Relaxed point defects in Ag2CuPO4 (P1)

Each is one defect in a periodic cell, named by the atoms that it adds and removes. Nearby atoms may have rearranged, and its site needn't be the most stable one. Unless it was free, the lattice is the bulk crystal's, which may come from another functional.

One interstitial H atom (Ag16Cu8HO32P8, charge +1), loosely relaxed in r2SCAN:
65
Lattice="9.8857 0.0008 -0.0647 -1.211 -5.6111 8.4261 -4.6659 -4.2272 -8.3201" pbc="T T T"
Ag 2.741 -4.131 -6.504
Ag -2.501 -4.159 -6.364
O 3.994 -5.885 -5.467
O 5.499 -3.136 -5.387
O -1.154 -5.738 -5.329
O 0.491 -3.093 -5.198
Ag 2.15 -6.892 -4.223
Ag 7.472 -2.146 -4.171
Cu 4.412 -3.994 -4.118
Cu -0.615 -3.961 -3.987
O -3.925 -5.301 -3.097
O 0.953 -5.292 -3.101
O 3.188 -4.129 -2.71
O -1.729 -4.144 -2.518
Ag 4.842 -1.998 -2.303
Ag -0.617 -6.969 -2.18
Ag -0.182 -1.995 -2.166
Ag 4.412 -6.818 -2.061
P 1.923 -4.695 -2.063
P -3.033 -4.737 -1.971
O -4.133 -8.559 -1.205
O 6.086 -3.688 -1.22
O 1.214 -3.639 -1.212
O 7.757 -1.053 -1.181
O 0.61 -8.667 -1.101
O -2.547 -5.921 -1.06
O 2.445 -5.853 -1.132
O 2.788 -1.023 -1.074
Ag -0.436 -4.984 -0.102
Ag 4.837 -0.163 -0.098
Ag 4.432 -4.885 0.032
Ag 0.014 -0.037 -0.034
Cu 1.427 -6.826 0.086
Cu 1.759 -1.923 0.188
Cu 6.74 -1.917 0.157
Cu -3.588 -6.758 0.255
O 3.126 -7.992 0.913
O 3.476 -3.054 0.994
O -2.025 -8.178 1.099
O -1.613 -3.358 1.073
O 0.439 -7.507 1.497
O 0.758 -2.577 1.611
O 5.659 -1.967 1.711
O 5.294 -6.952 1.752
Ag 1.902 -4.807 1.843
Ag 6.549 -4.77 2.038
P -0.957 -7.726 2.072
P 3.91 -7.513 2.142
P -0.655 -2.855 2.165
P 4.305 -2.536 2.18
O -1.451 -6.324 2.641
H -0.791 -5.574 2.718
O 3.107 -6.483 2.945
O 4.709 -3.749 3.097
O -0.356 -4.053 3.16
Ag 1.409 -7.705 4.172
Ag 1.809 -2.831 4.186
Cu 3.631 -4.668 4.317
Cu -1.361 -4.529 4.644
O 5.335 -5.902 5.154
O 0.193 -6.057 5.295
O 2.519 -5.12 5.723
O 7.451 -4.752 6.027
P 1.167 -5.493 6.354
P 6.113 -5.419 6.394

One interstitial H atom (Ag16Cu8HO32P8, charge -1), loosely relaxed in r2SCAN:
65
Lattice="9.8857 0.0008 -0.0647 -1.211 -5.6111 8.4261 -4.6659 -4.2272 -8.3201" pbc="T T T"
Ag 0.238 -4.253 -8.287
Ag -2.406 -4.129 -6.478
Ag 2.572 -4.13 -6.461
O 5.397 -3.207 -5.513
O 0.797 -2.977 -5.463
O 3.821 -5.819 -5.35
O -1.059 -5.912 -5.311
H -1.674 -3.42 -4.841
Cu -0.451 -4.2 -4.189
Ag 2.594 -2.128 -4.199
Ag -2.821 -7.003 -4.103
Cu 4.442 -3.963 -4.101
O 1.111 -5.139 -3.257
O -3.803 -5.17 -3.112
O 3.341 -4.082 -2.602
Ag -0.183 -2.115 -2.426
Ag 4.506 -6.904 -2.278
O -1.554 -4.207 -2.291
Ag -0.575 -6.894 -2.188
Ag 4.888 -2.039 -2.211
P 2.017 -4.669 -2.099
P -2.937 -4.744 -1.904
O 2.463 -5.933 -1.29
O 0.678 -8.601 -1.166
O 1.303 -3.648 -1.217
O 7.853 -0.956 -1.179
O -4.225 -8.669 -1.076
O -2.597 -6.046 -1.096
O 6.178 -3.731 -1.103
O 2.931 -1.029 -1.143
Ag -0.464 -4.85 -0.093
Ag 9.829 -0.064 -0.083
Cu 1.364 -6.727 0.029
Ag 4.419 -4.997 -0.031
Cu 1.819 -1.904 0.122
Cu 6.766 -1.883 0.074
Cu -3.655 -6.85 0.208
O 2.874 -8.012 0.935
O -1.973 -8.008 1.052
O 3.358 -3.255 1.058
O -1.573 -3.186 1.091
O 0.161 -6.699 1.467
O 5.6 -2.149 1.538
O 5.083 -6.942 1.611
O 0.625 -2.023 1.576
Ag 6.74 -4.845 1.923
Ag 1.763 -4.817 2.008
P 3.766 -7.556 2.105
P -1.028 -7.425 2.122
P 4.318 -2.726 2.142
P -0.648 -2.627 2.185
O 3.04 -6.543 3.001
O -1.774 -6.429 3.016
O 4.796 -3.921 3.041
O -0.141 -3.795 3.099
Ag 6.202 -7.673 4.215
Ag 6.781 -2.829 4.163
Cu 3.635 -4.709 4.315
Cu -1.261 -4.706 4.351
O 5.206 -5.998 5.242
O 0.237 -6.038 5.314
O 7.381 -4.771 5.721
O 2.439 -4.852 5.754
P 6.128 -5.401 6.333
P 1.187 -5.469 6.384
